Relaxed structures from a DFT study of these cases:
- cleavage on the (100) plane of Rh (Fm-3m)
- the (100) surface of Rh (Fm-3m); cut between atomic planes 1.90 Å apart

They can include metastable forms, forms that only their symmetry keeps from distorting, and reference structures, such as a clean host or a free molecule. Many lattices were held, and may come from another functional. Learned potentials proposed many of the starting structures, and made any amorphous part.

The crystal (Rh), relaxed in r2SCAN with the lattice free:
{"group": "Fm-3m", "cell": {"a": 3.8}, "sites": [["Rh", "4a", 0, 0, 0]]}

A slab (9 Rh atoms), relaxed in r2SCAN with the first 3 atoms held:
9
Lattice="2.6871 0 0 0 2.6871 0 0 0 27.7" pbc="T T F"
Rh 0 0 11.949
Rh 1.343 1.344 13.849
Rh 0 0 15.749
Rh 1.343 1.344 6.315
Rh 0 0 8.131
Rh 1.343 1.344 10.036
Rh 1.343 1.344 17.663
Rh 0 0 19.567
Rh 1.343 1.344 21.384

The crystal (Rh), relaxed in PBEsol with the lattice free:
{"group": "Fm-3m", "cell": {"a": 3.78}, "sites": [["Rh", "4a", 0, 0, 0]]}

The crystal (Rh), relaxed in RPBE with the lattice free:
{"group": "Fm-3m", "cell": {"a": 3.853}, "sites": [["Rh", "4a", 0, 0, 0]]}
